Relaxed structures from a DFT study of H on O's site in a stack of amorphous HfO2 between W(110) electrodes with 6.2 more O per nm²

They can include metastable forms and reference structures, such as a clean host or a free molecule. Learned potentials proposed many of the starting structures, and made any amorphous part.

A periodic cell (HHf52O117W80), relaxed in r2SCAN:
250
Lattice="10.3903 0 0 -0.9665 10.9352 0 -1.0394 0.0606 28.8357" pbc="T T T"
W 0.135 2.035 0.041
W 7.9 2.57 0.029
W 5.182 3.379 0.006
W 7.703 5.375 0.005
W 7.149 10.822 0.028
W 2.543 4.058 0.061
W -0.089 4.812 0.339
W 0.875 8.532 2.148
W 3.278 10.586 2.138
W 1.589 0.32 2.184
W 9.337 0.995 2.233
W 6.661 1.678 2.228
W 4.013 2.365 2.169
W 6.453 4.403 2.223
W 3.787 5.096 2.224
W 8.829 6.51 2.235
W 6.199 7.147 2.174
W 3.549 7.857 2.175
W 8.607 9.195 2.175
W 5.957 9.876 2.156
W 1.375 3.02 2.253
W 9.083 3.712 2.289
W 1.138 5.82 2.278
W 5.448 0.676 4.426
W 4.984 6.152 4.437
W 7.405 8.195 4.445
W 4.728 8.889 4.412
W 2.074 9.563 4.441
W -0.577 10.241 4.447
W 2.792 1.344 4.461
W 0.14 2.034 4.493
W 7.876 2.716 4.48
W 5.212 3.408 4.458
W 2.563 4.087 4.462
W -0.109 4.767 4.478
W 7.628 5.453 4.469
W 2.329 6.835 4.46
W -0.345 7.513 4.464
W 7.156 10.92 4.456
W 1.604 0.316 6.736
W 9.347 0.988 6.725
W 6.675 1.688 6.658
W 3.99 2.384 6.683
W 1.344 3.058 6.743
W 6.432 4.407 6.702
W 3.792 5.093 6.695
W 1.075 5.789 6.665
W 6.193 7.153 6.674
W 3.549 7.865 6.652
W 0.852 8.565 6.664
W 8.596 9.192 6.717
W 5.956 9.868 6.652
W 3.276 10.577 6.7
W 9.087 3.753 6.77
W 8.842 6.463 6.77
W 2.254 6.857 8.617
W 5.519 0.696 8.723
W 7.928 2.699 8.9
W 5.31 3.28 8.929
W 2.558 4.153 8.876
W 5.005 6.123 8.865
W -0.244 7.388 8.92
W 7.377 8.14 8.948
W 4.809 8.751 8.912
W -0.526 10.126 8.943
W 7.162 10.934 8.857
W 2.934 1.426 9.038
W 0.334 2.041 8.982
W 7.573 5.448 9.043
W 2.097 9.659 8.993
W -0.007 4.669 9.239
O 3.284 5.85 10.138
H 0.569 0.561 10.238
O 5.413 10.376 10.183
O 3.589 3.17 10.342
O 7.986 9.674 10.261
O 8.277 4.069 10.42
O 8.29 1.349 10.518
O 5.733 4.778 10.455
O 7.895 6.875 10.537
O 3.382 8.729 10.514
O 3.11 0.212 10.833
O 0.323 3.212 10.764
O 0.087 6.266 10.787
Hf 1.748 7.591 11.383
Hf 6.791 2.863 11.553
Hf 4.055 4.889 11.849
O -0.003 8.599 11.79
Hf 3.869 10.439 11.809
Hf 6.968 10.61 11.896
Hf 0.506 10.553 11.97
O 6.228 0.997 12.107
Hf 9.049 7.178 12.191
O 9.899 0.227 12.436
Hf -0.063 2.42 12.55
O 5.425 9.241 12.5
O 2.568 6.225 12.602
O 2.316 9.221 12.713
O 1.761 1.513 12.873
O 8.285 2.571 12.884
O 5.455 3.618 12.884
O 7.902 8.844 12.888
O 2.951 3.853 13.221
O 5.133 6.119 13.18
O 0.043 6.492 13.561
O 4.218 0.362 13.726
O 7.804 6.415 13.69
O -0.024 4.027 13.781
Hf 6.156 7.824 13.75
O 0.276 9.886 14.094
O 7.758 0.13 14.193
Hf 3.214 2.081 14.245
Hf 1.667 5.216 14.171
Hf 8.725 10.191 14.531
O -0.381 1.436 14.567
Hf 5.441 4.737 14.722
Hf 2.211 9.761 14.717
Hf 8.067 2.171 14.895
O 7.331 4.076 14.917
O 4.535 8.673 14.944
Hf 9.141 5.505 14.954
O 7.168 8.839 15.291
O 4.671 2.953 15.511
O 1.948 3.216 15.519
O 3.483 5.482 15.477
O 2.336 0.715 15.652
O 5.832 6.593 15.809
O 2.176 7.981 15.787
Hf 5.573 10.237 15.835
O 0.654 5.566 15.923
O -1.061 7.543 15.981
O 6.712 1.335 16.177
Hf 0.585 1.835 16.36
O 9.246 2.979 16.367
O 3.517 10.432 16.399
O 8.84 10.842 16.477
Hf 3.936 7.319 16.597
O 8.236 5.517 16.854
Hf 7.466 7.467 16.929
Hf 2.784 4.269 17.222
Hf 0.662 7.353 17.162
Hf 5.456 2.38 17.442
O 6.187 9.223 17.448
O 0.649 9.486 17.358
Hf 2.975 0.045 17.633
O 4.866 4.404 17.686
O 2.584 6.262 17.695
O 0.852 3.365 17.792
O 3.461 2.085 17.924
Hf 9.233 4.197 18.06
O 7.296 3.216 18.164
O 1.075 0.942 18.288
O -0.012 5.798 18.449
Hf -1.12 10.175 18.448
O 8.67 8.19 18.525
O 5.801 0.599 18.614
O 4.077 8.421 18.564
O 6.514 6.745 18.7
O 8.439 0.059 19.029
O 1.234 7.799 19.162
O 2.475 4.294 19.295
Hf 6.144 4.804 19.32
Hf 5.734 9.747 19.41
O 2.297 10.667 19.551
Hf 7.714 1.881 19.728
Hf 1.422 2.573 19.725
O -0.794 2.661 19.692
O 8.145 5.104 19.725
O 5.612 2.78 19.791
Hf 1.274 5.811 20.002
Hf 2.743 8.55 20.113
Hf 8.081 7.11 20.191
Hf 4.665 1.091 20.402
O -0.621 9.906 20.352
O 6.65 8.549 20.819
O 3.066 2.221 20.934
O 4.192 9.878 20.862
O 6.855 0.602 20.979
O 2.832 6.639 21.027
O -0.402 6.771 21.007
O 0.801 4.094 21.156
O 5.867 5.256 21.197
O 0.812 1.444 21.588
O 7.751 2.924 21.616
O 1.783 9.199 21.846
Hf 0.092 10.263 22.085
Hf -0.631 2.998 22.188
O 7.733 6.897 22.416
O 4.84 1.119 22.471
O 4.102 8.103 22.807
Hf 6.89 1.355 22.942
Hf 2.42 2.292 22.937
Hf 6.963 4.887 22.872
Hf 6.101 8.144 22.911
Hf 3.46 10.048 22.887
O 9.104 4.789 23.028
Hf 3.304 6.18 23.021
Hf -0.579 6.746 23.01
O 2.632 0.238 23.239
O 8.916 1.3 23.213
O -0.921 8.896 23.183
O 5.699 10.146 23.334
O 3.013 4.205 23.434
O 1.392 6.721 23.494
O 5.401 6.146 23.568
O 6.277 3.196 23.688
O 0.596 2.643 23.844
O 3.627 10.166 24.913
O 0.79 0.119 24.971
O 3.005 2.076 24.977
O 6.206 8.182 24.989
O 6.768 1.175 25.111
Hf -0.759 1.418 25.127
O 7.239 5.301 25.137
O -0.864 7.019 25.065
O 3.334 6.37 25.2
O 1.084 8.973 25.18
O 7.82 10.45 25.243
Hf -0.989 9.159 25.299
Hf 1.821 10.972 25.389
O 8.691 3.162 25.472
Hf 2.801 4.033 25.631
O 0.948 4.962 25.558
Hf 5.775 10.139 25.648
O 4.816 4.336 25.728
Hf 1.422 7.017 25.72
Hf 6.51 3.148 25.757
Hf 5.466 6.335 25.812
Hf -1.204 5.083 26.195
O -0.046 1.04 27.342
O 0.066 6.653 27.284
O 2.833 0.192 27.388
O 2.481 3.008 27.447
O 7.294 4.12 27.381
O 4.776 7.652 27.35
O -0.63 9.138 27.376
O 4.6 10.427 27.419
O 5.269 2.322 27.463
O 2.132 8.261 27.45
O 7.017 9.67 27.47
O -0.28 3.804 27.647
W 1.74 1.339 28.734
W -1.237 7.511 28.749
W 6.489 8.025 28.726
W 3.753 8.826 28.718
W 1.098 9.536 28.741
W -1.627 10.349 28.73
W 4.47 0.644 28.759
W 4.136 6.078 28.817
W 1.474 6.753 28.824

A periodic cell (HHf52O117W80), relaxed in r2SCAN:
250
Lattice="10.3903 0 0 -0.9665 10.9352 0 -1.0394 0.0606 28.8357" pbc="T T T"
W 0.145 2.033 0.043
W 7.912 2.567 0.032
W 5.193 3.376 0.01
W 7.713 5.372 0.009
W 7.161 10.819 0.03
W 2.554 4.056 0.062
W -0.08 4.808 0.34
W 3.287 10.58 2.139
W 1.598 0.315 2.186
W 9.346 0.991 2.236
W 6.67 1.673 2.23
W 4.022 2.36 2.171
W 6.463 4.398 2.227
W 3.797 5.092 2.227
W 8.839 6.505 2.238
W 6.209 7.142 2.178
W 3.56 7.851 2.178
W 0.885 8.526 2.151
W 8.616 9.191 2.177
W 5.966 9.871 2.158
W 1.384 3.016 2.257
W 9.094 3.708 2.293
W 1.149 5.815 2.28
W 5.455 0.671 4.428
W 4.995 6.145 4.444
W 4.737 8.883 4.417
W 2.085 9.556 4.444
W 2.801 1.338 4.463
W 0.149 2.03 4.495
W 7.885 2.711 4.487
W 5.221 3.403 4.46
W 2.573 4.083 4.465
W -0.099 4.765 4.486
W 7.641 5.446 4.474
W 2.342 6.829 4.464
W -0.332 7.51 4.463
W 7.416 8.188 4.45
W -0.569 10.237 4.451
W 7.163 10.914 4.459
W 1.606 0.31 6.733
W 9.35 0.986 6.732
W 6.677 1.682 6.662
W 3.993 2.374 6.681
W 1.348 3.05 6.744
W 6.439 4.397 6.707
W 3.809 5.089 6.703
W 1.096 5.788 6.669
W 6.203 7.143 6.681
W 3.566 7.856 6.66
W 0.863 8.556 6.669
W 8.607 9.188 6.718
W 5.962 9.861 6.656
W 3.279 10.568 6.705
W 9.101 3.741 6.781
W 8.855 6.458 6.771
W 2.281 6.852 8.629
W 5.519 0.68 8.724
W 7.894 2.705 8.923
W 5.297 3.268 8.936
W 2.566 4.151 8.872
W 5.039 6.085 8.907
W -0.219 7.39 8.928
W 7.387 8.143 8.944
W 4.825 8.727 8.923
W -0.524 10.124 8.94
W 7.161 10.926 8.857
W 2.906 1.42 9.032
W 0.318 2.04 8.996
W 7.644 5.46 8.982
W 2.104 9.658 8.997
W 0.076 4.691 9.238
H 0.548 0.562 10.239
O 3.28 5.829 10.169
O 5.414 10.364 10.184
O 3.527 3.079 10.298
O 7.995 9.675 10.263
O 8.147 4.056 10.437
O 8.289 1.345 10.504
O 7.941 6.869 10.502
O 3.383 8.722 10.52
O 5.605 4.623 10.587
O 3.094 0.209 10.83
O 0.263 3.233 10.765
O 0.114 6.262 10.801
Hf 1.745 7.605 11.397
Hf 6.703 2.904 11.597
O -0.015 8.609 11.784
Hf 3.856 10.444 11.803
Hf 4.004 4.898 11.916
Hf 6.955 10.624 11.892
Hf 0.491 10.566 11.978
O 6.21 0.999 12.091
Hf 9.039 7.188 12.187
O 9.878 0.238 12.441
O 5.411 9.246 12.506
Hf -0.09 2.437 12.561
O 2.565 6.285 12.658
O 2.296 9.245 12.715
O 1.734 1.509 12.881
O 8.246 2.577 12.882
O 7.887 8.85 12.888
O 5.3 3.526 13.002
O 2.79 3.853 13.164
O 5.135 6.083 13.215
O 0.017 6.508 13.565
O 4.205 0.384 13.719
O 7.781 6.428 13.679
O -0.091 4.046 13.797
Hf 6.139 7.834 13.756
O 0.259 9.898 14.1
O 7.74 0.141 14.2
Hf 3.219 2.122 14.211
Hf 1.617 5.239 14.182
Hf 8.708 10.198 14.533
O -0.399 1.447 14.566
Hf 2.198 9.788 14.72
Hf 5.419 4.75 14.793
Hf 8.054 2.181 14.896
O 7.31 4.088 14.921
Hf 9.102 5.518 14.957
O 4.518 8.685 14.95
O 7.143 8.847 15.289
O 1.925 3.234 15.503
O 3.452 5.489 15.474
O 2.34 0.743 15.645
O 4.601 2.984 15.583
O 5.806 6.612 15.838
O 2.15 7.997 15.792
Hf 5.557 10.251 15.841
O 0.604 5.582 15.93
O -1.09 7.568 15.978
O 6.683 1.357 16.17
Hf 0.578 1.852 16.351
O 9.232 2.985 16.374
O 3.505 10.441 16.405
O 8.827 10.852 16.475
Hf 3.903 7.338 16.61
O 8.214 5.532 16.864
Hf 7.45 7.487 16.941
Hf 2.799 4.256 17.208
Hf 0.633 7.367 17.16
O 0.639 9.505 17.356
Hf 5.454 2.392 17.468
O 6.194 9.252 17.457
Hf 2.964 0.063 17.632
O 4.881 4.431 17.692
O 2.558 6.252 17.694
O 0.855 3.383 17.787
O 3.455 2.096 17.957
Hf 9.232 4.209 18.061
O 7.3 3.229 18.174
O 1.068 0.959 18.281
Hf -1.121 10.192 18.445
O -0.032 5.818 18.459
O 8.681 8.204 18.518
O 4.071 8.417 18.547
O 5.803 0.607 18.617
O 6.521 6.768 18.726
O 8.443 0.076 19.039
O 1.237 7.813 19.151
O 2.492 4.296 19.29
Hf 6.146 4.825 19.336
Hf 5.749 9.762 19.421
O 2.299 10.673 19.548
Hf 7.72 1.898 19.735
Hf 1.435 2.584 19.721
O -0.789 2.676 19.693
O 8.144 5.117 19.744
O 5.613 2.789 19.791
Hf 1.293 5.817 19.981
Hf 2.744 8.561 20.105
Hf 8.107 7.128 20.192
O -0.618 9.909 20.35
Hf 4.667 1.097 20.403
O 6.672 8.566 20.827
O 3.074 2.228 20.939
O 4.199 9.88 20.858
O 6.857 0.61 20.979
O 2.838 6.651 21.022
O -0.38 6.782 21.009
O 0.811 4.105 21.146
O 5.844 5.246 21.215
O 0.82 1.449 21.583
O 7.758 2.932 21.619
O 1.791 9.204 21.843
Hf 0.099 10.267 22.081
Hf -0.619 3.005 22.182
O 7.743 6.896 22.411
O 4.847 1.12 22.472
O 4.116 8.105 22.807
Hf 6.897 1.358 22.944
Hf 2.43 2.294 22.938
Hf 6.97 4.89 22.872
Hf 6.114 8.148 22.912
Hf 3.468 10.049 22.887
O 9.116 4.792 23.028
Hf 3.317 6.181 23.014
Hf -0.565 6.746 23.009
O 2.639 0.239 23.24
O 8.924 1.304 23.21
O -0.91 8.899 23.183
O 5.708 10.15 23.334
O 3.023 4.207 23.436
O 1.407 6.723 23.495
O 5.413 6.151 23.575
O 6.286 3.199 23.692
O 0.605 2.647 23.839
O 3.637 10.169 24.913
O 0.8 0.122 24.976
O 3.015 2.078 24.978
O 6.219 8.186 24.991
O 6.778 1.178 25.113
Hf -0.75 1.42 25.122
O 7.25 5.301 25.139
O -0.851 7.021 25.066
O 3.345 6.37 25.199
O 1.095 8.976 25.182
O 7.831 10.452 25.243
Hf -0.978 9.162 25.299
Hf 1.832 10.975 25.39
O 8.702 3.162 25.475
Hf 2.813 4.036 25.632
O 0.957 4.963 25.558
Hf 5.786 10.141 25.649
O 4.828 4.337 25.732
Hf 1.433 7.018 25.719
Hf 6.521 3.15 25.76
Hf 5.477 6.337 25.811
Hf -1.191 5.083 26.196
O -0.036 1.037 27.347
O 0.077 6.651 27.285
O 2.842 0.188 27.39
O 2.491 3.007 27.448
O 7.306 4.119 27.385
O 4.786 7.647 27.353
O -0.62 9.136 27.377
O 4.61 10.424 27.422
O 5.281 2.319 27.466
O 2.143 8.259 27.453
O 7.028 9.668 27.471
O -0.269 3.801 27.649
W 1.753 1.337 28.737
W 6.5 8.021 28.728
W 3.764 8.822 28.72
W 1.109 9.534 28.743
W -1.616 10.346 28.733
W 4.482 0.642 28.761
W 4.146 6.074 28.821
W 1.484 6.749 28.825
W -1.227 7.508 28.751

A periodic cell (HHf52O117W80), relaxed in r2SCAN:
250
Lattice="10.3903 0 0 -0.9665 10.9352 0 -1.0394 0.0606 28.8357" pbc="T T T"
W 0.147 2.006 0.044
W 7.92 2.542 0.035
W 5.198 3.35 0.008
W 7.715 5.348 0.021
W 7.164 10.793 0.031
W 2.562 4.032 0.06
W -0.08 4.776 0.336
W 0.889 8.496 2.148
W 3.293 10.548 2.136
W 1.602 0.288 2.184
W 9.35 0.96 2.241
W 6.674 1.643 2.232
W 4.029 2.332 2.168
W 6.468 4.369 2.232
W 3.801 5.062 2.231
W 8.842 6.475 2.243
W 6.214 7.114 2.184
W 3.567 7.821 2.178
W 8.62 9.161 2.179
W 5.972 9.842 2.16
W 1.386 2.988 2.257
W 9.095 3.678 2.298
W 1.15 5.784 2.277
W 5.456 0.638 4.431
W 4.743 8.849 4.422
W 2.084 9.518 4.435
W 2.8 1.303 4.456
W 0.142 1.995 4.501
W 7.883 2.68 4.499
W 5.225 3.368 4.466
W 2.575 4.048 4.463
W -0.1 4.729 4.491
W 7.64 5.413 4.486
W 5.003 6.11 4.452
W 2.345 6.798 4.463
W -0.333 7.472 4.466
W 7.416 8.152 4.457
W -0.575 10.2 4.452
W 7.16 10.881 4.465
W 1.603 0.292 6.705
W 9.342 0.956 6.745
W 6.677 1.638 6.676
W 3.982 2.347 6.675
W 1.346 3.019 6.736
W 6.436 4.361 6.73
W 3.812 5.059 6.707
W 1.111 5.749 6.658
W 6.207 7.117 6.721
W 3.57 7.82 6.656
W 0.863 8.531 6.668
W 8.598 9.157 6.719
W 5.958 9.821 6.663
W 3.267 10.533 6.688
W 9.094 3.704 6.801
W 8.852 6.416 6.786
W 2.316 6.829 8.624
W 5.455 0.655 8.715
W 7.838 2.641 8.95
W 5.267 3.23 8.937
W 2.549 4.119 8.871
W 5.018 6.051 8.931
W -0.212 7.376 8.884
W 4.813 8.73 8.95
W -0.585 10.134 8.922
W 7.092 10.794 8.895
W 2.855 1.362 9.009
W 0.274 1.992 8.981
W 7.608 5.395 9.021
W 2.109 9.608 8.963
W 7.385 8.06 9.065
W 0.08 4.699 9.181
O 9.095 8.579 10.123
H 0.373 0.512 10.248
O 3.234 5.811 10.214
O 5.331 10.406 10.185
O 3.474 2.999 10.258
O 8.227 1.275 10.471
O 8.042 3.98 10.472
O 3.371 8.709 10.531
O 5.511 4.56 10.639
O 7.631 6.674 10.644
O 0.174 3.194 10.72
O 3.054 0.166 10.82
O 0.089 6.276 10.767
Hf 1.785 7.594 11.432
Hf 6.611 2.937 11.65
Hf 3.815 10.445 11.825
Hf 6.89 10.726 11.918
Hf 3.951 4.915 11.975
O 0.166 8.582 12.001
Hf 0.451 10.572 11.979
O 6.15 1.029 12.109
Hf 9.009 7.275 12.056
O 9.86 0.252 12.411
O 5.394 9.279 12.493
Hf -0.087 2.462 12.568
O 2.586 6.33 12.738
O 8.221 2.507 12.845
O 7.87 8.92 12.815
O 2.397 9.227 12.78
O 1.724 1.496 12.87
O 5.099 3.453 13.089
O 2.596 3.859 13.054
O 5.149 6.05 13.247
O -0.037 6.478 13.502
O 7.771 6.515 13.623
O 4.183 0.437 13.714
Hf 6.134 7.86 13.718
O -0.191 4.042 13.819
Hf 3.235 2.201 14.148
O 0.267 9.965 14.123
O 7.73 0.161 14.222
Hf 1.543 5.255 14.179
O -0.402 1.45 14.548
Hf 8.703 10.201 14.523
Hf 2.204 9.831 14.727
O 7.293 4.109 14.85
Hf 8.056 2.198 14.887
Hf 5.394 4.789 14.87
Hf 9.049 5.57 14.886
O 4.518 8.706 14.959
O 7.122 8.855 15.256
O 1.9 3.279 15.454
O 3.419 5.503 15.454
O 4.534 3.029 15.647
O 2.359 0.805 15.656
O 2.129 8.026 15.799
Hf 5.556 10.27 15.846
O 0.536 5.621 15.911
O 5.787 6.631 15.863
O -1.112 7.634 15.948
O 6.661 1.397 16.151
Hf 0.586 1.866 16.326
O 9.217 2.964 16.384
O 3.511 10.468 16.41
O 8.82 10.863 16.463
Hf 3.872 7.36 16.609
O 8.201 5.557 16.831
Hf 7.447 7.517 16.931
Hf 0.6 7.392 17.142
Hf 2.823 4.247 17.178
O 0.639 9.536 17.348
Hf 5.461 2.41 17.482
O 6.235 9.291 17.46
Hf 2.962 0.092 17.622
O 4.909 4.469 17.677
O 2.535 6.239 17.679
O 0.872 3.407 17.758
O 3.462 2.114 17.996
Hf 9.237 4.237 18.024
O 7.309 3.257 18.17
O 1.067 0.983 18.269
Hf -1.112 10.214 18.426
O -0.044 5.845 18.453
O 8.713 8.215 18.492
O 4.079 8.417 18.512
O 5.822 0.621 18.61
O 6.544 6.801 18.736
O 8.462 0.105 19.047
O 1.254 7.829 19.127
O 2.521 4.302 19.273
Hf 6.161 4.857 19.333
Hf 5.785 9.79 19.426
O 2.315 10.684 19.539
Hf 7.738 1.93 19.729
Hf 1.458 2.602 19.701
O -0.771 2.705 19.679
O 8.154 5.137 19.74
O 5.626 2.808 19.781
Hf 1.325 5.828 19.938
Hf 2.76 8.576 20.078
Hf 8.149 7.151 20.177
O -0.612 9.9 20.333
Hf 4.681 1.11 20.392
O 6.71 8.588 20.826
O 4.222 9.884 20.844
O 3.092 2.24 20.936
O 6.87 0.63 20.968
O 2.856 6.665 21.005
O -0.347 6.795 21
O 0.835 4.12 21.127
O 5.843 5.244 21.218
O 0.839 1.452 21.563
O 7.777 2.947 21.615
O 1.813 9.209 21.825
Hf 0.117 10.268 22.056
Hf -0.592 3.016 22.161
O 7.765 6.897 22.402
O 4.86 1.122 22.465
O 4.138 8.105 22.8
Hf 6.912 1.363 22.936
Hf 2.452 2.291 22.928
Hf 6.99 4.892 22.859
Hf 6.136 8.151 22.905
Hf 3.485 10.048 22.874
O -1.25 4.794 23.022
Hf 3.337 6.178 22.996
Hf -0.539 6.746 22.994
O 2.65 0.235 23.235
O 8.941 1.306 23.192
O -0.882 8.904 23.175
O 5.728 10.153 23.323
O 3.042 4.206 23.432
O 1.432 6.723 23.488
O 5.434 6.15 23.575
O 6.308 3.201 23.691
O 0.623 2.642 23.823
O 3.659 10.171 24.902
O 0.82 0.127 24.991
O 3.038 2.075 24.971
O 6.229 8.186 24.986
O 6.805 1.177 25.107
Hf -0.739 1.414 25.097
O 7.272 5.296 25.144
O -0.823 7.02 25.056
O 3.363 6.361 25.192
O 1.119 8.974 25.181
O 7.848 10.444 25.234
Hf -0.952 9.161 25.29
Hf 1.854 10.975 25.385
O 8.723 3.155 25.475
Hf 2.832 4.029 25.627
O 0.975 4.952 25.552
Hf 5.801 10.139 25.642
O 4.847 4.332 25.735
Hf 1.452 7.012 25.709
Hf 6.542 3.146 25.758
Hf 5.493 6.331 25.8
Hf -1.163 5.075 26.188
O 0.093 6.628 27.278
O 2.85 0.164 27.388
O -0.028 1.007 27.361
O 2.499 2.988 27.443
O 7.318 4.103 27.395
O 4.795 7.62 27.356
O -0.613 9.11 27.373
O 4.62 10.401 27.418
O 5.291 2.3 27.465
O 2.152 8.233 27.452
O 7.038 9.649 27.47
O -0.255 3.779 27.648
W 1.755 1.307 28.736
W -1.22 7.476 28.744
W 6.51 7.998 28.726
W 3.77 8.796 28.72
W 1.115 9.506 28.741
W -1.614 10.316 28.728
W 4.488 0.615 28.76
W 4.15 6.049 28.826
W 1.489 6.722 28.825

A periodic cell (HHf52O117W80), relaxed in r2SCAN:
250
Lattice="10.3903 0 0 -0.9665 10.9352 0 -1.0394 0.0606 28.8357" pbc="T T T"
W 0.191 2 0.036
W 7.961 2.538 0.025
W 7.761 5.342 0.01
W 7.206 10.789 0.019
W 2.601 4.022 0.053
W -0.035 4.77 0.329
W 0.942 8.491 2.133
W 6.024 9.838 2.148
W 3.348 10.545 2.123
W 1.655 0.282 2.172
W 9.4 0.956 2.229
W 6.727 1.639 2.221
W 4.081 2.325 2.163
W 1.438 2.982 2.245
W 6.521 4.362 2.219
W 3.854 5.054 2.219
W 8.894 6.47 2.232
W 6.264 7.108 2.171
W 3.617 7.818 2.163
W 8.671 9.156 2.167
W 9.149 3.673 2.287
W 1.202 5.776 2.264
W 5.519 0.63 4.415
W 2.862 1.303 4.44
W 2.629 4.042 4.45
W 5.059 6.097 4.427
W 2.402 6.791 4.447
W -0.275 7.461 4.445
W 7.47 8.146 4.44
W 4.804 8.84 4.406
W 2.141 9.517 4.418
W -0.512 10.195 4.435
W 7.222 10.873 4.45
W 0.207 1.987 4.495
W 7.938 2.67 4.487
W 5.279 3.359 4.458
W -0.043 4.715 4.479
W 7.691 5.403 4.471
W 1.155 5.738 6.643
W 3.644 7.795 6.623
W 0.933 8.526 6.634
W 1.68 0.28 6.729
W 9.397 0.949 6.721
W 6.756 1.634 6.67
W 4.063 2.339 6.664
W 1.416 3.002 6.738
W 6.506 4.359 6.713
W 3.872 5.044 6.69
W 6.271 7.114 6.699
W 8.674 9.149 6.688
W 6.036 9.824 6.666
W 3.359 10.541 6.653
W 9.16 3.697 6.8
W 8.92 6.409 6.759
W 2.342 6.797 8.615
W 5.528 0.616 8.731
W 2.229 9.473 8.826
W 5.345 3.231 8.91
W 2.613 4.095 8.861
W 5.062 6.059 8.897
W -0.209 7.354 8.852
W 7.462 8.09 8.946
W 4.849 8.723 8.926
W -0.486 10.218 8.884
W 7.296 10.775 8.893
W 0.364 2 8.991
W 7.913 2.621 8.952
W 7.651 5.393 9.012
W 3.018 1.347 9.141
W 0.095 4.691 9.184
O 3.326 5.763 10.105
O 5.404 10.382 10.193
H 0.34 0.576 10.266
O 3.622 3.09 10.29
O 0.835 9.526 10.295
O 8.278 1.264 10.516
O 8.155 3.99 10.466
O 7.768 6.794 10.549
O 3.359 8.779 10.528
O 5.623 4.667 10.558
O 0.276 3.202 10.723
O 0.005 6.37 10.764
O 3.015 0.619 11.117
Hf 1.59 7.712 11.385
Hf 6.64 2.953 11.606
Hf 3.718 10.559 11.722
Hf 3.964 4.954 11.917
Hf 6.807 10.662 11.932
O 6.125 1.06 12.079
O -0.141 8.584 12.13
Hf 0.428 10.585 12.089
Hf 8.903 7.185 12.197
O 9.785 0.204 12.476
Hf -0.195 2.436 12.537
O 5.262 9.332 12.548
O 2.432 6.307 12.575
O 2.223 9.335 12.721
O 7.718 8.862 12.826
O 8.154 2.578 12.898
O 1.583 1.569 12.997
O 5.287 3.621 13.001
O 2.772 3.896 13.161
O 5.017 6.154 13.223
O -0.12 6.424 13.552
O 7.661 6.453 13.723
Hf 6.016 7.897 13.742
O 4.152 0.443 13.776
O -0.153 4.01 13.784
O 7.652 0.168 14.227
Hf 3.136 2.151 14.219
Hf 1.521 5.25 14.151
O 0.221 9.996 14.199
Hf 8.634 10.209 14.543
O -0.499 1.453 14.584
Hf 2.177 9.832 14.744
Hf 5.353 4.8 14.798
Hf 7.982 2.2 14.916
O 7.235 4.104 14.948
Hf 9.011 5.512 14.959
O 4.427 8.721 14.987
O 7.057 8.874 15.276
O 1.844 3.276 15.497
O 3.376 5.526 15.476
O 4.512 3.05 15.611
O 2.298 0.803 15.697
O 2.072 8.022 15.807
O 0.521 5.613 15.913
O 5.722 6.643 15.866
O -1.168 7.611 15.947
Hf 5.492 10.282 15.864
O 6.611 1.392 16.189
Hf 0.515 1.878 16.345
O 9.181 3.035 16.372
O 3.451 10.473 16.442
O 8.755 10.872 16.484
Hf 3.816 7.347 16.617
O 8.157 5.568 16.885
Hf 7.385 7.517 16.929
Hf 0.54 7.397 17.144
Hf 2.768 4.262 17.184
O 0.582 9.539 17.359
Hf 5.406 2.432 17.488
O 6.179 9.296 17.472
Hf 2.904 0.093 17.645
O 4.846 4.47 17.707
O 2.471 6.243 17.716
O 0.81 3.415 17.794
O 3.413 2.119 17.989
Hf 9.188 4.239 18.068
O 7.264 3.263 18.183
O 1.011 0.988 18.286
Hf -1.163 10.215 18.438
O -0.105 5.86 18.468
O 8.669 8.22 18.48
O 4.039 8.415 18.529
O 5.783 0.63 18.628
O 6.502 6.807 18.753
O 8.415 0.105 19.057
O 1.208 7.843 19.129
O 2.499 4.295 19.278
Hf 6.104 4.868 19.35
Hf 5.741 9.784 19.431
O 2.264 10.696 19.565
Hf 7.682 1.924 19.733
Hf 1.43 2.6 19.71
O -0.823 2.698 19.716
O 5.583 2.811 19.793
O 8.1 5.139 19.782
Hf 1.31 5.832 19.915
Hf 2.716 8.58 20.082
Hf 8.133 7.159 20.173
O -0.665 9.879 20.347
Hf 4.648 1.111 20.406
O 6.687 8.591 20.83
O 3.07 2.255 20.942
O 4.183 9.883 20.852
O 6.829 0.629 20.981
O 2.83 6.667 20.997
O -0.365 6.797 20.999
O 0.804 4.125 21.113
O 5.763 5.234 21.236
O 0.821 1.444 21.553
O 7.728 2.955 21.624
O 1.781 9.194 21.84
Hf -0.626 3.011 22.133
Hf 0.089 10.259 22.057
O 7.745 6.886 22.392
O 4.831 1.121 22.479
Hf 6.969 4.881 22.839
O 4.124 8.097 22.804
Hf 6.882 1.365 22.94
Hf 2.429 2.285 22.925
Hf 6.124 8.148 22.897
Hf 3.461 10.038 22.877
O 9.122 4.785 23.009
Hf 3.333 6.166 22.976
Hf -0.55 6.732 22.987
O 2.63 0.23 23.23
O 8.918 1.299 23.168
O -0.902 8.89 23.179
O 5.709 10.149 23.326
O 3.034 4.198 23.429
O 1.425 6.708 23.479
O 5.427 6.147 23.577
O 6.283 3.202 23.698
O 0.597 2.634 23.802
O 3.649 10.175 24.904
O 0.807 0.117 24.979
O 3.015 2.073 24.968
O 6.239 8.182 24.977
O 6.815 1.177 25.105
Hf -0.749 1.41 25.062
O 7.271 5.287 25.137
O -0.823 7.007 25.058
O 3.363 6.352 25.181
O 1.113 8.969 25.169
O 7.845 10.438 25.218
Hf -0.96 9.149 25.288
Hf 1.84 10.974 25.378
O 8.73 3.151 25.466
O 0.977 4.945 25.541
Hf 2.836 4.03 25.616
Hf 5.806 10.134 25.625
O 4.848 4.328 25.742
Hf 1.457 7.008 25.691
Hf 6.55 3.148 25.756
Hf 5.5 6.326 25.781
Hf -1.153 5.066 26.182
O 0.121 6.619 27.276
O 4.831 7.614 27.347
O 2.889 0.156 27.379
O 0.019 0.997 27.363
O 2.546 2.986 27.44
O 7.356 4.1 27.384
O 2.188 8.224 27.434
O -0.576 9.1 27.368
O 4.658 10.396 27.41
O 5.334 2.298 27.455
O 7.079 9.643 27.462
O -0.22 3.772 27.637
W 1.793 1.297 28.729
W -1.181 7.472 28.737
W 6.549 7.995 28.718
W 3.807 8.79 28.706
W 1.156 9.496 28.728
W -1.575 10.308 28.719
W 4.522 0.607 28.751
W 4.203 3.409 28.833
W 4.197 6.043 28.819
W 1.532 6.712 28.811
